Relaxed structures from a DFT study of Au on Pt's site in free-standing monolayer 1T-PtSe2

They can include metastable forms and reference structures, such as a clean host or a free molecule. Learned potentials proposed many of the starting structures, and made any amorphous part.

A slab (AuPt24Se50, charge -2, net moment 1 μB), relaxed in r2SCAN+rVV10:
75
Lattice="18.4222 0 0 -9.2111 15.9541 0 0 0 19" pbc="T T F"
Se 16.25 1.254 7.922
Se 12.861 1.073 8.134
Se 14.712 4.279 8.134
Se 1.93 1.052 8.198
Se 5.525 1.069 8.187
Se 9.206 1.085 8.15
Se 0.004 4.247 8.155
Se 3.687 4.235 8.184
Se 7.355 4.254 8.184
Se 11.027 4.269 8.157
Se -1.852 7.448 8.17
Se 1.853 7.442 8.17
Se 5.539 7.438 8.162
Se 12.874 7.438 8.15
Se 9.204 7.456 8.184
Se -3.683 10.635 8.198
Se 0.005 10.633 8.168
Se 3.692 10.627 8.17
Se 7.387 10.643 8.184
Se 11.047 10.634 8.187
Se -5.51 13.817 8.236
Se -1.841 13.826 8.198
Se 1.835 13.833 8.17
Se 5.535 13.826 8.155
Se 9.265 13.755 8.198
Pt 14.705 0.019 9.439
Pt 16.546 3.209 9.44
Au 0 -0.001 9.501
Pt 11.035 0.003 9.489
Pt 1.836 3.18 9.5
Pt 5.521 3.187 9.52
Pt 9.203 3.195 9.497
Pt 12.88 3.199 9.46
Pt -0.001 6.375 9.481
Pt 3.688 6.388 9.5
Pt 7.364 6.384 9.507
Pt 11.045 6.386 9.497
Pt 14.725 6.395 9.489
Pt -5.515 9.558 9.511
Pt -1.835 9.567 9.504
Pt 1.847 9.569 9.494
Pt 5.523 9.566 9.5
Pt 9.211 9.578 9.519
Pt -3.669 12.754 9.54
Pt 0.008 12.758 9.504
Pt 3.689 12.766 9.48
Pt 7.375 12.774 9.5
Pt -1.825 15.95 9.511
Pt -7.336 12.744 9.56
Pt -5.494 15.934 9.56
Se 3.676 2.127 10.845
Se 7.376 2.12 10.831
Se 11.052 2.127 10.802
Se 14.721 2.136 10.764
Se -0.055 2.199 10.803
Se -1.837 5.319 10.813
Se 1.824 5.31 10.817
Se 5.518 5.326 10.831
Se 9.206 5.32 10.833
Se 12.894 5.318 10.802
Se -3.664 8.515 10.85
Se 0.007 8.497 10.816
Se 3.672 8.516 10.838
Se 7.357 8.511 10.831
Se 11.062 8.505 10.83
Se -1.816 11.684 10.843
Se 1.856 11.699 10.816
Se 5.524 11.718 10.816
Se 9.206 11.706 10.845
Se 0.004 14.869 10.85
Se 3.686 14.884 10.813
Se 7.279 14.901 10.803
Se -5.501 11.675 10.866
Se -3.651 14.88 10.866
Se -7.039 14.699 11.078

A slab (AuPt24Se50, charge -2, net moment 1 μB), relaxed in r2SCAN+rVV10:
75
Lattice="18.4222 0 0 -9.2111 15.9541 0 0 0 19" pbc="T T F"
Se 9.21 13.447 7.923
Se 7.361 10.602 8.135
Se 11.062 10.602 8.135
Se 1.877 1.147 8.197
Se 5.513 1.076 8.184
Se 9.212 1.078 8.163
Se 12.911 1.076 8.185
Se 16.546 1.146 8.199
Se 7.364 4.243 8.184
Se 11.06 4.242 8.185
Se 14.734 4.25 8.189
Se 0 4.274 8.236
Se 3.689 4.251 8.187
Se -1.842 7.447 8.2
Se 1.843 7.447 8.199
Se 5.543 7.431 8.15
Se 9.212 7.415 8.158
Se 12.88 7.431 8.151
Se -3.686 10.627 8.17
Se 0 10.642 8.168
Se 3.686 10.627 8.171
Se -5.53 13.835 8.155
Se -1.839 13.838 8.17
Se 1.84 13.838 8.171
Se 5.53 13.834 8.156
Pt 7.37 12.725 9.441
Pt 11.052 12.726 9.44
Au 0 0.001 9.5
Pt 3.672 0.001 9.5
Pt 7.376 0 9.5
Pt 11.047 0 9.501
Pt 14.751 0 9.501
Pt 5.522 3.188 9.519
Pt 9.212 3.186 9.507
Pt 12.902 3.188 9.521
Pt -3.69 6.399 9.513
Pt 0 6.4 9.54
Pt 3.691 6.399 9.511
Pt 7.369 6.373 9.497
Pt 11.054 6.373 9.497
Pt -1.842 9.582 9.504
Pt 1.843 9.582 9.504
Pt 5.521 9.555 9.489
Pt 9.212 9.555 9.461
Pt 12.902 9.555 9.489
Pt -3.69 12.766 9.481
Pt 0 12.769 9.494
Pt 3.69 12.766 9.482
Pt -1.841 3.229 9.561
Pt 1.842 3.229 9.56
Se 3.682 2.12 10.845
Se 7.372 2.117 10.831
Se 11.051 2.116 10.832
Se 14.742 2.12 10.846
Se 5.525 5.327 10.83
Se 9.211 5.313 10.833
Se 12.898 5.328 10.832
Se 0 8.539 10.844
Se 7.369 8.507 10.802
Se 11.054 8.508 10.802
Se -5.523 11.705 10.813
Se -1.848 11.712 10.816
Se 1.848 11.712 10.817
Se 5.523 11.704 10.814
Se 9.212 11.681 10.765
Se -7.334 14.809 10.802
Se 7.335 14.808 10.803
Se -3.699 14.879 10.816
Se 0 14.877 10.838
Se 3.7 14.879 10.818
Se -1.85 5.352 10.867
Se 1.851 5.353 10.866
Se -3.668 8.524 10.851
Se 3.669 8.523 10.851
Se 0.002 2.507 11.077

A slab (AuPt24Se50, charge -2, net moment 3 μB), relaxed in r2SCAN+rVV10:
75
Lattice="18.4222 0 0 -9.2111 15.9541 0 0 0 19" pbc="T T F"
Se 1.951 1.122 8.123
Se 16.465 1.129 8.126
Se 9.214 13.704 8.126
Se 5.533 1.077 8.176
Se 9.209 1.073 8.17
Se 12.888 1.076 8.178
Se -0.003 4.25 8.167
Se 3.695 4.254 8.165
Se 7.369 4.256 8.196
Se 11.052 4.256 8.197
Se 14.723 4.255 8.176
Se 5.532 7.444 8.157
Se 9.209 7.445 8.196
Se 12.886 7.443 8.169
Se -1.838 7.451 8.161
Se 1.837 7.452 8.16
Se -3.691 10.636 8.159
Se 0.002 10.634 8.158
Se 3.678 10.637 8.162
Se 7.376 10.628 8.168
Se 11.044 10.625 8.177
Se -5.532 13.829 8.172
Se -1.845 13.833 8.159
Se 1.84 13.821 8.162
Se 5.529 13.832 8.17
Au -0.002 0.002 9.5
Pt 3.701 0 9.501
Pt 14.718 0.001 9.502
Pt -1.853 3.208 9.5
Pt 1.851 3.206 9.494
Pt 5.523 3.196 9.509
Pt 9.211 3.185 9.513
Pt 12.896 3.191 9.513
Pt -3.689 6.392 9.501
Pt -0.004 6.381 9.488
Pt 3.694 6.388 9.493
Pt 7.359 6.388 9.513
Pt 11.059 6.386 9.513
Pt -5.52 9.566 9.5
Pt -1.852 9.569 9.486
Pt 1.842 9.573 9.485
Pt 5.526 9.562 9.495
Pt 9.206 9.573 9.51
Pt -7.36 12.749 9.501
Pt 7.361 12.749 9.497
Pt -3.683 12.763 9.489
Pt -0.002 12.774 9.487
Pt 3.683 12.767 9.49
Pt -1.833 15.952 9.5
Pt 1.831 15.952 9.503
Se 3.677 2.127 10.826
Se 7.37 2.123 10.835
Se 11.051 2.134 10.84
Se 14.743 2.125 10.836
Se -1.835 5.329 10.828
Se 1.836 5.329 10.817
Se 5.526 5.317 10.838
Se 9.218 5.314 10.84
Se 12.888 5.316 10.84
Se -3.681 8.515 10.837
Se -0.002 8.511 10.803
Se 3.673 8.515 10.821
Se 7.369 8.51 10.839
Se 11.058 8.51 10.836
Se -5.512 11.701 10.827
Se -1.841 11.699 10.804
Se 1.839 11.7 10.804
Se 5.514 11.699 10.82
Se 9.209 11.706 10.829
Se -3.679 14.877 10.827
Se -0.004 14.886 10.839
Se 3.678 14.88 10.831
Se 0.001 2.252 10.869
Se -7.259 14.827 10.877
Se 7.262 14.828 10.872

A slab (AuPt24Se50, charge -2, net moment 1 μB), relaxed in HSE06:
75
Lattice="18.4601 0 0 -9.23 15.9869 0 0 0 19" pbc="T T F"
Se 16.25 1.276 7.929
Se 1.952 1.063 8.223
Se 5.546 1.077 8.21
Se 9.226 1.089 8.179
Se 12.878 1.081 8.157
Se 3.703 4.249 8.207
Se 0.005 4.258 8.176
Se 7.374 4.266 8.214
Se 11.046 4.281 8.187
Se 14.733 4.294 8.157
Se -1.857 7.463 8.187
Se 1.859 7.456 8.186
Se 5.552 7.453 8.191
Se 9.222 7.468 8.214
Se 12.9 7.452 8.179
Se 3.702 10.649 8.186
Se 11.07 10.645 8.21
Se -3.692 10.657 8.217
Se 0.005 10.655 8.183
Se 7.401 10.655 8.207
Se 9.286 13.763 8.22
Se -1.845 13.856 8.217
Se 1.839 13.864 8.187
Se 5.545 13.853 8.175
Se -5.521 13.846 8.264
Pt 14.725 0.021 9.435
Pt 16.574 3.225 9.436
Au -0.002 0.001 9.494
Pt 11.059 0.003 9.491
Pt 1.843 3.192 9.5
Pt 5.535 3.195 9.525
Pt 9.222 3.202 9.505
Pt 12.904 3.208 9.464
Pt 0 6.391 9.477
Pt 3.695 6.399 9.501
Pt 7.38 6.397 9.515
Pt 11.068 6.4 9.505
Pt 14.757 6.408 9.491
Pt -5.526 9.579 9.513
Pt -1.837 9.587 9.498
Pt 1.851 9.589 9.487
Pt 5.536 9.587 9.501
Pt 9.23 9.596 9.524
Pt -3.674 12.779 9.539
Pt 0.009 12.785 9.498
Pt 3.696 12.792 9.477
Pt 7.388 12.795 9.499
Pt -1.829 15.983 9.513
Pt -7.344 12.762 9.564
Pt -5.495 15.966 9.565
Se 14.753 2.14 10.737
Se 3.684 2.133 10.824
Se 7.391 2.123 10.816
Se 11.075 2.131 10.787
Se -0.055 2.221 10.777
Se -1.84 5.341 10.792
Se 1.829 5.331 10.794
Se 5.528 5.338 10.816
Se 9.226 5.332 10.821
Se 12.923 5.33 10.787
Se -3.669 8.535 10.824
Se 0.009 8.519 10.789
Se 3.679 8.534 10.811
Se 7.371 8.531 10.816
Se 11.087 8.525 10.816
Se -5.504 11.694 10.845
Se -1.815 11.706 10.817
Se 1.857 11.72 10.789
Se 5.528 11.738 10.793
Se 9.225 11.73 10.824
Se -3.648 14.907 10.845
Se 0.004 14.898 10.824
Se 3.686 14.91 10.792
Se 7.282 14.925 10.775
Se -7.021 14.711 11.071

A slab (AuPt24Se50, charge +1), relaxed in HSE06:
75
Lattice="18.4601 0 0 -9.23 15.9869 0 0 0 19" pbc="T T F"
Se 1.88 1.08 8.184
Se 5.534 1.06 8.203
Se 9.227 1.058 8.196
Se 12.921 1.062 8.189
Se 16.586 1.082 8.169
Se 0.003 4.275 8.189
Se 3.688 4.263 8.198
Se 7.38 4.262 8.187
Se 11.075 4.264 8.183
Se 14.771 4.266 8.189
Se -1.842 7.467 8.204
Se 1.844 7.466 8.205
Se 5.532 7.464 8.197
Se 9.229 7.464 8.188
Se 12.927 7.467 8.196
Se -3.686 10.66 8.21
Se 0 10.658 8.215
Se 3.686 10.658 8.205
Se 7.383 10.661 8.199
Se 11.079 10.664 8.203
Se -5.527 13.849 8.204
Se -1.845 13.849 8.21
Se 1.842 13.849 8.204
Se 5.529 13.847 8.189
Se 9.235 13.819 8.184
Au 0 0 9.499
Pt 3.704 -0.001 9.511
Pt 7.386 0 9.506
Pt 11.074 0 9.498
Pt 14.756 0.001 9.491
Pt -1.853 3.207 9.491
Pt 1.852 3.207 9.501
Pt 5.542 3.2 9.497
Pt 9.229 3.198 9.489
Pt 12.917 3.2 9.487
Pt -3.693 6.396 9.498
Pt 0.001 6.399 9.506
Pt 3.693 6.396 9.502
Pt 7.384 6.395 9.491
Pt 11.075 6.395 9.489
Pt -5.537 9.591 9.506
Pt -1.845 9.592 9.515
Pt 1.846 9.592 9.513
Pt 5.537 9.591 9.502
Pt 9.23 9.588 9.498
Pt -7.377 12.78 9.511
Pt -3.687 12.786 9.516
Pt 0.001 12.789 9.515
Pt 3.688 12.787 9.506
Pt 7.379 12.78 9.502
Se 3.7 2.139 10.814
Se 7.387 2.138 10.8
Se 11.075 2.138 10.794
Se 14.758 2.137 10.799
Se -0.005 2.167 10.816
Se -1.848 5.322 10.8
Se 1.847 5.325 10.805
Se 5.544 5.329 10.799
Se 9.23 5.329 10.79
Se 12.916 5.327 10.794
Se -3.697 8.52 10.808
Se 0.001 8.522 10.817
Se 3.699 8.523 10.807
Se 7.387 8.521 10.799
Se 11.072 8.52 10.8
Se -5.541 11.722 10.814
Se -1.845 11.723 10.822
Se 1.85 11.725 10.817
Se 5.542 11.725 10.805
Se 9.227 11.712 10.814
Se -7.356 14.905 10.831
Se -3.692 14.925 10.814
Se 0.003 14.929 10.808
Se 3.697 14.927 10.8
Se 7.351 14.908 10.816

A slab (AuPt24Se50, net moment 1 μB), relaxed in HSE06:
75
Lattice="18.4601 0 0 -9.23 15.9869 0 0 0 19" pbc="T T F"
Se 16.425 1.175 8.048
Se 1.894 1.048 8.219
Se 5.54 1.067 8.205
Se 9.226 1.07 8.19
Se 12.894 1.071 8.173
Se 0.003 4.267 8.18
Se 3.692 4.256 8.204
Se 7.375 4.266 8.199
Se 11.059 4.273 8.182
Se 14.75 4.285 8.173
Se -1.848 7.464 8.195
Se 1.849 7.46 8.193
Se 5.536 7.462 8.2
Se 9.224 7.467 8.199
Se 12.917 7.462 8.19
Se -3.686 10.658 8.212
Se 0.003 10.656 8.2
Se 3.694 10.656 8.193
Se 7.39 10.662 8.204
Se 11.076 10.656 8.205
Se -5.521 13.845 8.234
Se 9.269 13.823 8.219
Se -1.843 13.85 8.212
Se 1.842 13.855 8.195
Se 5.536 13.851 8.18
Au 0 0 9.5
Pt 11.069 0.002 9.494
Pt 14.74 0.014 9.462
Pt 1.846 3.198 9.5
Pt 5.538 3.197 9.509
Pt 9.224 3.201 9.494
Pt 12.907 3.206 9.474
Pt 16.588 3.214 9.462
Pt 0 6.394 9.492
Pt 3.691 6.393 9.5
Pt 7.381 6.397 9.502
Pt 11.07 6.398 9.494
Pt 14.763 6.4 9.494
Pt -5.532 9.587 9.507
Pt -1.84 9.589 9.506
Pt 1.85 9.59 9.499
Pt 5.539 9.594 9.5
Pt 9.23 9.593 9.509
Pt -7.358 12.773 9.538
Pt -3.677 12.781 9.527
Pt 0.006 12.786 9.506
Pt 3.692 12.79 9.492
Pt 7.384 12.789 9.5
Pt -5.51 15.973 9.538
Pt -1.839 15.985 9.507
Se 3.694 2.136 10.82
Se 7.388 2.132 10.806
Se 11.073 2.136 10.789
Se 14.751 2.142 10.767
Se -0.039 2.164 10.781
Se -1.846 5.331 10.796
Se 1.84 5.325 10.796
Se 5.537 5.331 10.808
Se 9.227 5.331 10.801
Se 12.916 5.329 10.789
Se -3.687 8.525 10.81
Se 0.007 8.52 10.802
Se 3.695 8.525 10.801
Se 7.382 8.526 10.808
Se 11.078 8.523 10.806
Se -5.52 11.702 10.828
Se -1.829 11.714 10.819
Se 1.855 11.721 10.802
Se 5.538 11.731 10.796
Se 9.227 11.72 10.82
Se -3.664 14.916 10.828
Se 0.004 14.917 10.81
Se 3.69 14.92 10.796
Se 7.337 14.939 10.781
Se -7.196 14.812 10.952

A slab (AuPt24Se50, net moment 1 μB), relaxed in HSE06:
75
Lattice="18.4601 0 0 -9.23 15.9869 0 0 0 19" pbc="T T F"
Se 9.23 13.634 8.046
Se 1.854 1.117 8.22
Se 5.531 1.069 8.204
Se 9.23 1.062 8.2
Se 12.929 1.069 8.204
Se 16.607 1.117 8.22
Se 0 4.285 8.234
Se 3.694 4.265 8.205
Se 7.382 4.253 8.198
Se 11.079 4.253 8.198
Se 14.766 4.265 8.205
Se 9.23 7.439 8.181
Se -1.843 7.466 8.211
Se 1.844 7.466 8.211
Se 5.539 7.454 8.189
Se 12.921 7.454 8.19
Se 7.374 10.63 8.172
Se 11.086 10.63 8.172
Se -3.69 10.655 8.194
Se 0 10.662 8.199
Se 3.69 10.655 8.194
Se -5.534 13.856 8.18
Se -1.845 13.858 8.192
Se 1.845 13.858 8.192
Se 5.534 13.856 8.18
Au 0 0 9.5
Pt 3.691 0 9.5
Pt 7.381 0 9.5
Pt 11.079 0 9.5
Pt 14.769 0 9.5
Pt -1.848 3.23 9.538
Pt 1.848 3.23 9.539
Pt 5.537 3.197 9.509
Pt 9.23 3.192 9.502
Pt 12.923 3.197 9.509
Pt -3.694 6.403 9.507
Pt 0 6.414 9.527
Pt 3.694 6.403 9.507
Pt 7.384 6.387 9.494
Pt 11.076 6.387 9.494
Pt -1.846 9.6 9.506
Pt 1.846 9.6 9.506
Pt 5.536 9.584 9.493
Pt 9.23 9.573 9.472
Pt 12.924 9.584 9.493
Pt -3.693 12.79 9.491
Pt 0 12.794 9.498
Pt 3.693 12.79 9.491
Pt 7.382 12.757 9.461
Pt 11.078 12.757 9.462
Se 3.696 2.131 10.82
Se 7.385 2.129 10.808
Se 11.075 2.129 10.808
Se 14.764 2.131 10.82
Se 5.54 5.332 10.805
Se 9.23 5.325 10.8
Se 12.92 5.332 10.806
Se -1.855 5.357 10.828
Se 1.856 5.358 10.828
Se -3.691 8.533 10.81
Se 0 8.548 10.819
Se 3.691 8.532 10.81
Se 7.387 8.52 10.788
Se 11.073 8.52 10.788
Se -5.536 11.722 10.795
Se -1.848 11.734 10.801
Se 1.849 11.734 10.801
Se 5.536 11.722 10.795
Se 9.23 11.701 10.766
Se -7.377 14.87 10.78
Se -3.699 14.918 10.796
Se 0 14.924 10.8
Se 3.699 14.918 10.795
Se 7.377 14.87 10.78
Se 0 2.354 10.954

A slab (AuPt24Se50, charge -1), relaxed in HSE06:
75
Lattice="18.4601 0 0 -9.23 15.9869 0 0 0 19" pbc="T T F"
Se 16.21 1.299 7.881
Se 12.874 1.074 8.15
Se 14.737 4.301 8.149
Se 5.541 1.073 8.21
Se 9.229 1.082 8.179
Se 3.695 4.248 8.212
Se 0.006 4.259 8.164
Se 7.368 4.269 8.21
Se 11.041 4.284 8.173
Se -1.854 7.463 8.186
Se 1.855 7.455 8.179
Se 5.539 7.46 8.203
Se 9.217 7.472 8.21
Se 12.908 7.454 8.18
Se -3.688 10.66 8.222
Se 0.006 10.655 8.187
Se 3.701 10.653 8.179
Se 7.398 10.663 8.212
Se 11.071 10.651 8.21
Se -1.845 13.85 8.222
Se 1.84 13.861 8.186
Se 5.544 13.852 8.164
Se 1.901 1.012 8.263
Se -5.516 13.843 8.278
Se 9.304 13.834 8.263
Pt 14.723 0.028 9.419
Pt 12.899 3.211 9.447
Pt 16.568 3.223 9.419
Au 0.001 0 9.501
Pt 11.063 0.004 9.487
Pt 1.839 3.186 9.499
Pt 5.533 3.194 9.524
Pt 9.219 3.203 9.496
Pt 0 6.389 9.473
Pt 3.689 6.389 9.498
Pt 7.377 6.399 9.513
Pt 11.066 6.401 9.496
Pt 14.758 6.404 9.487
Pt -5.528 9.583 9.511
Pt -1.835 9.586 9.501
Pt 1.853 9.588 9.484
Pt 5.541 9.597 9.499
Pt 9.23 9.598 9.524
Pt 0.011 12.784 9.501
Pt 3.697 12.792 9.474
Pt 7.391 12.801 9.499
Pt -1.833 15.983 9.51
Pt -7.338 12.764 9.58
Pt -3.669 12.776 9.55
Pt -5.493 15.959 9.58
Se 14.746 2.145 10.721
Se -0.074 2.153 10.737
Se 7.329 14.974 10.737
Se 3.686 2.135 10.834
Se 7.39 2.126 10.811
Se 11.075 2.137 10.775
Se -1.841 5.336 10.788
Se 1.832 5.324 10.785
Se 5.529 5.334 10.818
Se 9.224 5.332 10.81
Se 12.917 5.327 10.775
Se -3.677 8.534 10.818
Se 0.013 8.515 10.787
Se 3.692 8.527 10.793
Se 7.375 8.531 10.818
Se 11.084 8.524 10.811
Se -5.506 11.686 10.848
Se -1.81 11.703 10.824
Se 1.862 11.718 10.787
Se 5.535 11.738 10.785
Se 9.224 11.727 10.834
Se -3.643 14.913 10.848
Se 0.001 14.905 10.818
Se 3.688 14.913 10.788
Se -6.979 14.688 11.119

A slab (AuPt24Se50, charge +1), relaxed in rev-vdW-DF2:
75
Lattice="18.5935 0 0 -9.2967 16.1024 0 0 0 19" pbc="T T F"
Se 1.897 1.095 8.155
Se 5.577 1.07 8.172
Se 9.297 1.067 8.17
Se 13.017 1.071 8.172
Se 16.696 1.095 8.155
Se 0 4.307 8.169
Se 3.716 4.294 8.171
Se 7.436 4.293 8.16
Se 11.158 4.293 8.16
Se 14.878 4.294 8.172
Se -1.856 7.52 8.179
Se 1.856 7.52 8.179
Se 5.572 7.518 8.17
Se 9.297 7.517 8.16
Se 13.021 7.518 8.17
Se -3.712 10.735 8.179
Se 0 10.735 8.187
Se 3.712 10.735 8.179
Se 7.436 10.738 8.172
Se 11.158 10.738 8.172
Se -5.568 13.949 8.168
Se -1.856 13.95 8.179
Se 5.567 13.949 8.168
Se 9.297 13.912 8.155
Se 1.856 13.95 8.18
Au 0 0 9.5
Pt 3.731 0 9.5
Pt 7.439 0 9.499
Pt 11.154 0 9.499
Pt 14.863 0 9.499
Pt -1.865 3.231 9.5
Pt 1.865 3.23 9.499
Pt 5.583 3.223 9.492
Pt 9.297 3.221 9.487
Pt 13.011 3.223 9.493
Pt -3.72 6.443 9.499
Pt 0 6.447 9.506
Pt 3.72 6.442 9.499
Pt 7.438 6.441 9.487
Pt 11.156 6.441 9.487
Pt -5.577 9.66 9.498
Pt -1.859 9.662 9.511
Pt 1.859 9.662 9.511
Pt 5.577 9.66 9.498
Pt 9.297 9.656 9.492
Pt -7.432 12.872 9.5
Pt -3.714 12.879 9.505
Pt 0 12.882 9.511
Pt 3.714 12.879 9.506
Pt 7.432 12.872 9.5
Se 0 2.191 10.845
Se 3.73 2.154 10.831
Se 7.441 2.153 10.818
Se 11.153 2.153 10.819
Se 14.864 2.153 10.831
Se -1.861 5.366 10.827
Se 1.861 5.365 10.827
Se 5.585 5.367 10.818
Se 9.297 5.368 10.81
Se 13.009 5.368 10.818
Se -3.725 8.585 10.827
Se 0 8.586 10.838
Se 3.725 8.585 10.827
Se 7.441 8.582 10.818
Se 11.153 8.583 10.818
Se -5.58 11.807 10.826
Se -1.861 11.809 10.838
Se 1.861 11.809 10.838
Se 5.581 11.808 10.826
Se 9.297 11.795 10.831
Se -7.4 15.008 10.845
Se -3.719 15.031 10.826
Se 0 15.036 10.828
Se 3.72 15.031 10.827
Se 7.399 15.008 10.845

A slab (AuPt24Se50, net moment 1 μB), relaxed in rev-vdW-DF2:
75
Lattice="18.5935 0 0 -9.2967 16.1024 0 0 0 19" pbc="T T F"
Se 16.559 1.174 8.046
Se 1.912 1.064 8.184
Se 5.58 1.074 8.179
Se 9.294 1.077 8.168
Se 12.995 1.078 8.157
Se 0.001 4.298 8.16
Se 3.719 4.288 8.179
Se 7.43 4.296 8.175
Se 11.143 4.302 8.162
Se 14.86 4.31 8.156
Se -1.862 7.518 8.175
Se 1.861 7.515 8.172
Se 5.576 7.516 8.177
Se 9.291 7.52 8.176
Se 13.01 7.515 8.168
Se -3.713 10.734 8.188
Se 0.003 10.734 8.179
Se 3.719 10.734 8.173
Se 7.443 10.737 8.181
Se 11.156 10.732 8.18
Se -5.561 13.945 8.2
Se 9.331 13.914 8.185
Se -1.855 13.951 8.188
Se 1.856 13.956 8.176
Se 5.575 13.952 8.162
Au 0.001 -0.001 9.498
Pt 11.149 0.002 9.497
Pt 14.852 0.011 9.474
Pt 1.861 3.222 9.499
Pt 5.579 3.22 9.507
Pt 9.292 3.223 9.496
Pt 13.003 3.228 9.481
Pt 16.713 3.235 9.473
Pt 0 6.441 9.494
Pt 3.718 6.439 9.501
Pt 7.434 6.443 9.502
Pt 11.151 6.444 9.496
Pt 14.869 6.447 9.497
Pt -5.572 9.656 9.507
Pt -1.854 9.659 9.508
Pt 1.863 9.66 9.502
Pt 5.579 9.663 9.502
Pt 9.297 9.661 9.508
Pt -7.416 12.867 9.528
Pt -3.706 12.875 9.523
Pt 0.005 12.879 9.509
Pt 3.718 12.882 9.496
Pt 7.437 12.879 9.501
Pt -5.555 16.092 9.527
Pt -1.852 16.1 9.507
Se 7.44 2.147 10.828
Se -0.033 2.185 10.813
Se 3.721 2.15 10.839
Se 11.152 2.151 10.816
Se 14.859 2.156 10.802
Se -1.859 5.37 10.823
Se 1.854 5.364 10.82
Se 5.577 5.369 10.83
Se 9.294 5.369 10.825
Se 13.01 5.369 10.816
Se -3.714 8.588 10.837
Se 0.006 8.582 10.828
Se 3.722 8.586 10.826
Se 7.436 8.588 10.831
Se 11.158 8.585 10.829
Se -5.564 11.793 10.847
Se -1.846 11.801 10.842
Se 1.867 11.806 10.829
Se 5.579 11.815 10.822
Se 9.296 11.805 10.84
Se -3.7 15.025 10.846
Se 0.002 15.025 10.837
Se 3.718 15.028 10.824
Se 7.387 15.038 10.814
Se -7.263 14.929 10.954

A slab (AuPt24Se50, charge -1), relaxed in rev-vdW-DF2:
75
Lattice="18.5935 0 0 -9.2967 16.1024 0 0 0 19" pbc="T T F"
Se 16.363 1.287 7.889
Se 12.982 1.081 8.131
Se 0.003 4.29 8.147
Se 14.851 4.319 8.13
Se 5.583 13.955 8.148
Se 1.915 1.028 8.225
Se 5.579 1.078 8.185
Se 9.297 1.089 8.154
Se 3.72 4.28 8.187
Se 7.423 4.299 8.184
Se 11.127 4.311 8.151
Se -1.867 7.517 8.166
Se 1.866 7.51 8.159
Se 5.577 7.515 8.179
Se 9.285 7.525 8.184
Se 13.002 7.506 8.154
Se -3.715 10.735 8.2
Se 0.005 10.732 8.167
Se 3.726 10.732 8.16
Se 7.45 10.741 8.187
Se 11.153 10.732 8.185
Se -5.557 13.943 8.238
Se 9.363 13.93 8.226
Se -1.858 13.952 8.2
Se 1.853 13.96 8.167
Pt 14.838 0.023 9.436
Pt 16.696 3.24 9.435
Au 0 0 9.499
Pt 11.142 0.004 9.487
Pt 1.854 3.211 9.499
Pt 5.574 3.217 9.52
Pt 9.287 3.226 9.495
Pt 12.996 3.231 9.454
Pt -0.001 6.435 9.478
Pt 3.716 6.436 9.499
Pt 7.431 6.445 9.509
Pt 11.147 6.447 9.495
Pt 14.865 6.451 9.487
Pt -5.568 9.652 9.512
Pt -1.85 9.656 9.503
Pt 1.866 9.658 9.488
Pt 5.581 9.667 9.499
Pt 9.298 9.667 9.52
Pt -3.699 12.871 9.545
Pt 0.01 12.877 9.503
Pt 3.723 12.886 9.478
Pt 7.443 12.892 9.499
Pt -1.846 16.098 9.511
Pt -7.399 12.862 9.564
Pt -5.541 16.079 9.564
Se 7.444 2.142 10.831
Se -0.066 2.172 10.773
Se 11.154 2.151 10.799
Se 14.853 2.16 10.761
Se -1.856 5.37 10.814
Se 1.847 5.361 10.81
Se 5.571 5.371 10.838
Se 9.291 5.371 10.83
Se 13.012 5.367 10.799
Se -3.705 8.596 10.845
Se 0.012 8.577 10.814
Se 3.72 8.587 10.818
Se 7.431 8.592 10.838
Se 11.164 8.585 10.832
Se -1.83 11.792 10.847
Se 1.874 11.804 10.814
Se 5.577 11.822 10.811
Se 0 15.013 10.845
Se 3.718 15.024 10.814
Se 7.382 15.074 10.774
Se 3.714 2.148 10.851
Se -5.554 11.784 10.869
Se 9.294 11.812 10.851
Se -3.685 15.021 10.868
Se -7.066 14.815 11.111

A slab (AuPt24Se50, charge -2, net moment 1 μB), relaxed in rev-vdW-DF2:
75
Lattice="18.5935 0 0 -9.2967 16.1024 0 0 0 19" pbc="T T F"
Se 16.398 1.268 7.922
Se 9.293 1.094 8.147
Se 12.986 1.084 8.134
Se 14.851 4.314 8.134
Se 12.996 7.507 8.147
Se 1.944 1.058 8.2
Se 5.578 1.08 8.184
Se 0.003 4.289 8.156
Se 3.721 4.275 8.185
Se 7.424 4.292 8.178
Se 11.133 4.307 8.153
Se -1.868 7.52 8.17
Se 1.869 7.513 8.17
Se 5.588 7.509 8.16
Se 9.291 7.527 8.178
Se -3.716 10.733 8.198
Se 0.005 10.732 8.172
Se 3.725 10.727 8.17
Se 7.455 10.742 8.184
Se 11.151 10.732 8.183
Se -5.558 13.944 8.227
Se 9.352 13.889 8.2
Se -1.856 13.954 8.198
Se 1.85 13.961 8.17
Se 5.584 13.955 8.155
Pt 14.842 0.02 9.445
Pt 16.7 3.239 9.445
Au 0 0 9.501
Pt 11.137 0.004 9.489
Pt 1.853 3.21 9.5
Pt 5.575 3.217 9.518
Pt 9.289 3.225 9.493
Pt 13 3.23 9.461
Pt -0.001 6.437 9.483
Pt 3.722 6.447 9.5
Pt 7.433 6.444 9.502
Pt 11.149 6.446 9.493
Pt 14.862 6.455 9.489
Pt -5.566 9.647 9.511
Pt -1.852 9.657 9.507
Pt 1.864 9.659 9.498
Pt 5.574 9.655 9.5
Pt 9.298 9.665 9.517
Pt -3.703 12.873 9.539
Pt 0.008 12.878 9.507
Pt 3.722 12.885 9.482
Pt 7.443 12.892 9.5
Pt -1.841 16.099 9.511
Pt -7.403 12.863 9.555
Pt -5.545 16.082 9.555
Se 3.713 2.147 10.845
Se 7.446 2.142 10.83
Se 11.153 2.148 10.802
Se -0.056 2.214 10.801
Se 14.855 2.158 10.773
Se -1.854 5.371 10.817
Se 1.841 5.36 10.816
Se 5.572 5.375 10.83
Se 9.291 5.371 10.829
Se 13.013 5.369 10.802
Se 0.005 8.575 10.822
Se 3.709 8.594 10.84
Se 7.428 8.59 10.83
Se 11.165 8.583 10.83
Se -1.836 11.795 10.847
Se 1.873 11.81 10.822
Se 5.575 11.827 10.816
Se 9.294 11.814 10.844
Se 3.719 15.023 10.816
Se 7.351 15.044 10.801
Se -3.699 8.595 10.853
Se -5.554 11.789 10.865
Se -3.69 15.018 10.866
Se 0.004 15.009 10.853
Se -7.1 14.834 11.078
